Relaxed structures from a DFT study of As on Si's site next to a vacancy of O in SiO2 (P3221)

They can include metastable forms, forms that only their symmetry keeps from distorting, and reference structures, such as a clean host or a free molecule. Many lattices were held, and may come from another functional. Learned potentials proposed many of the starting structures, and made any amorphous part.

A supercell with the defect (1 As, 95 O and 47 Si atoms, net moment 1 μB), relaxed in HSE06:
143
Lattice="-12.2981 4.2602 0 -2.4596 -12.7805 0 7.3788 4.2602 10.8321" pbc="T T T"
Si -8.483 -6.305 0.043
Si -10.979 -2.002 0.007
Si -6.087 -2.004 0.007
O -11.767 -6.344 0.54
O -4.598 -10.301 0.624
O -2.136 -6.069 0.564
O -6.995 -6.046 0.61
O -4.63 -1.751 0.644
O -12 2.505 0.639
O -7.094 2.529 0.642
O -9.531 -1.752 0.658
O -2.165 -2.492 1.146
O -2.093 -10.967 1.156
O -4.564 -6.751 1.217
O -11.997 -2.495 1.162
O -7.083 -2.518 1.17
O -9.542 1.746 1.155
O -4.626 1.769 1.153
O -9.363 -6.831 1.293
Si -3.572 -10.765 1.784
Si -10.874 -6.657 1.836
Si -6.039 -6.517 1.825
Si -1.166 -6.508 1.778
Si -8.534 -2.264 1.82
Si -3.613 -2.24 1.797
Si -10.994 2.007 1.799
Si -6.082 2.024 1.796
O -1.686 -7.884 2.436
O 0.773 -3.632 2.442
O -6.608 0.648 2.448
O -1.618 0.633 2.443
O -6.555 -7.889 2.488
O -9.077 -3.634 2.466
O -4.131 -3.614 2.456
O -11.378 -7.998 2.563
O -3.554 -9.637 2.944
O -10.934 -5.448 2.907
O -1.142 -5.36 2.907
O -3.521 -1.11 2.943
O -6.005 -5.375 2.964
O -8.451 -1.139 2.971
O 1.383 -1.138 2.96
O -5.99 3.139 2.958
Si -7.515 -8.516 3.626
Si -2.615 -8.509 3.605
Si -10.04 -4.293 3.581
Si -0.181 -4.255 3.582
Si -5.063 -4.241 3.613
Si -7.526 0.011 3.611
Si -2.573 0.018 3.592
Si -9.972 4.231 3.65
O -11.055 -3.195 4.188
O 1.388 1.143 4.237
O -3.516 1.153 4.234
O -8.453 -7.378 4.27
O -3.546 -7.377 4.27
O -6 -3.108 4.267
O -1.1 -3.117 4.251
O -8.478 1.131 4.268
O 0.734 -4.93 4.724
O -1.678 -9.145 4.753
O -9.118 -4.893 4.765
O -4.12 -4.867 4.762
O -6.576 -0.601 4.765
O -1.656 -0.611 4.763
O -4.149 3.625 4.8
O -9.124 3.602 4.868
Si 1.239 -6.326 5.342
Si -8.558 -6.254 5.421
Si -3.624 -6.248 5.423
Si -6.077 -1.984 5.423
Si -1.154 -1.996 5.411
Si -3.629 2.234 5.425
Si 1.295 2.255 5.404
Si -8.56 2.219 5.457
O -9.558 -1.891 5.889
O 0.307 -1.771 6.049
O -7.113 -5.976 6.074
O -2.171 -6.019 6.078
O -4.63 -1.753 6.087
O -7.104 2.466 6.094
O -2.191 2.466 6.107
O 2.744 2.495 6.062
O 0.285 -6.777 6.562
O -4.649 -6.718 6.575
O 2.747 -2.569 6.616
O -7.103 -2.47 6.571
O -2.161 -2.483 6.573
O -4.648 1.694 6.558
O 0.284 1.758 6.56
O -7.096 6.007 6.578
Si -8.601 -2.276 7.124
Si -6.098 -6.465 7.233
Si -1.163 -6.535 7.227
Si -3.611 -2.253 7.234
Si 1.287 -2.276 7.229
Si -6.083 1.965 7.237
Si -1.155 1.988 7.246
Si 3.748 1.993 7.222
O 3.223 -7.894 7.843
O -1.675 -7.921 7.866
O -4.112 -3.631 7.895
O 0.738 -3.644 7.866
O -6.617 0.6 7.921
O -1.624 0.606 7.931
O 3.232 0.616 7.876
O -4.137 4.925 7.877
O 3.611 -5.31 8.176
O -1.084 -5.434 8.402
O -6.033 -5.335 8.382
O -3.532 -1.131 8.393
O 1.36 -1.144 8.378
O -5.971 3.107 8.37
O -1.092 3.122 8.392
O 3.822 3.117 8.377
Si 2.307 -8.526 9.011
Si -0.158 -4.284 9.041
Si -5.1 -4.195 9.047
Si -7.683 -0.058 8.961
Si 2.294 -0.006 9.031
Si -5.055 4.258 9.021
Si -0.157 4.265 9.035
Si -2.576 -0.028 9.071
O -6.057 -3.004 9.595
O 1.371 -7.398 9.676
O -1.096 -3.159 9.707
O 3.744 -3.151 9.674
O -3.527 1.106 9.71
O 1.363 1.136 9.678
O -6.007 5.372 9.686
O -1.079 5.427 9.661
O -4.2 -4.865 10.211
O 0.809 -4.889 10.182
O -1.678 -0.676 10.246
O 3.228 -0.634 10.19
O -4.108 3.628 10.167
O 0.763 3.638 10.203
O 5.717 3.629 10.154
As -5.999 -1.658 10.75
Si 1.314 -6.273 10.83
Si 3.751 -2.015 10.825
Si 6.227 2.256 10.821
Si -1.173 6.54 10.828
